Relaxed surfaces of NiFeB (C2)

Miller indices refer to the conventional cell with roughly a = 6.6 Å, b = 5.0 Å, c = 6.6 Å, beta = 100.4°. A slab's termination, or an adsorbate's site, needn't be the most stable one. Unless it was free, the lattice is the bulk crystal's, which may come from another functional.

A (001) slab with O added as an adsorbate (B16Fe16Ni16O, net moment 33.2 μB), relaxed in RPBE with the first 34 atoms held:
49
Lattice="-3.0855 4.0172 0 -5.2303 -4.0172 0 0 0 26.1323" pbc="T T F"
Ni -3.854 -1.835 5.896
Ni -2.781 2.182 5.896
B -5.949 -1.378 6.213
B -4.877 2.639 6.213
Ni -4.928 0.561 6.328
Ni -0.77 0.561 6.328
Ni -6.983 -0.042 7.451
Ni -2.825 -0.042 7.451
B -2.846 -2.182 7.655
B -1.773 1.836 7.655
Fe -4.928 -1.661 8.029
Fe -3.856 2.357 8.029
Fe -4.921 0.451 9.096
Fe -0.763 0.451 9.096
B -7.006 0.963 9.364
B -2.849 0.963 9.364
Fe -7.05 -1.184 9.633
Fe -2.892 -1.184 9.633
Fe -5.003 -1.707 10.712
Fe -3.931 2.31 10.712
B -5.041 -3.852 11.043
B -3.969 0.165 11.043
Ni -6.038 0.671 11.258
Ni -1.88 0.671 11.258
Ni -7.135 -1.188 12.375
Ni -2.977 -1.188 12.375
B -5.044 -0.676 12.641
B -0.887 -0.676 12.641
Ni -5.083 -2.805 12.908
Ni -4.011 1.212 12.908
Ni -6.09 0.631 14.025
Ni -1.932 0.631 14.025
B -6.135 -1.498 14.24
B -1.977 -1.498 14.24
Fe -4.071 -0.971 14.582
Fe -2.977 3.061 14.568
Fe -4.042 1.149 15.59
Fe -5.066 -2.869 15.728
B -6.06 1.68 15.841
B -1.974 1.664 15.906
Fe -6.154 -0.484 16.237
Fe -2.011 -0.492 16.177
Fe -3.051 2.984 17.275
Fe -4.034 -1.048 17.393
B -3.107 0.895 17.403
Ni -1.151 1.292 17.749
Ni -5.069 1.361 17.751
B -7.399 0.655 17.911
O -3.702 -2.522 18.781

A (001) slab with O added as an adsorbate (B16Fe16Ni16O, net moment 33.3 μB), relaxed in RPBE with the first 34 atoms held:
49
Lattice="-3.0855 4.0172 0 -5.2303 -4.0172 0 0 0 26.1323" pbc="T T F"
Ni -6.226 -2.72 5.884
Ni -5.153 1.297 5.884
B -4.116 -3.149 6.19
B -3.043 0.868 6.19
Fe -4.1 -1.04 6.298
Fe -3.028 2.977 6.298
Fe -6.178 -0.534 7.427
Fe -2.02 -0.534 7.427
B -6.16 1.615 7.662
B -2.002 1.615 7.662
Fe -5.139 -2.875 8.011
Fe -4.066 1.143 8.011
Fe -4.059 -0.982 9.061
Fe -2.987 3.035 9.061
B -6.135 -1.498 9.392
B -1.977 -1.498 9.392
Ni -6.09 0.631 9.607
Ni -1.932 0.631 9.607
Ni -5.083 -2.805 10.724
Ni -4.011 1.212 10.724
B -5.044 -0.676 10.991
B -0.887 -0.676 10.991
Ni -7.135 -1.188 11.258
Ni -2.977 -1.188 11.258
Ni -6.038 0.671 12.375
Ni -1.88 0.671 12.375
B -5.041 -3.852 12.589
B -3.969 0.165 12.589
Fe -5.003 -1.707 12.921
Fe -3.931 2.31 12.921
Fe -7.05 -1.184 14
Fe -2.892 -1.184 14
B -7.006 0.963 14.268
B -2.849 0.963 14.268
Fe -4.927 0.43 14.532
Fe -0.748 0.459 14.544
Fe -3.865 2.369 15.565
Fe -4.963 -1.672 15.693
B -5.903 1.797 15.936
B -1.867 1.787 15.876
Ni -6.973 -0.069 16.194
Ni -2.823 -0.069 16.15
Ni -4.865 0.539 17.285
Ni -0.791 0.566 17.284
B -4.811 2.622 17.369
Ni -3.682 -1.857 17.741
Ni -2.855 2.169 17.734
B -5.74 -1.148 17.899
O -6.397 -1.9 18.786
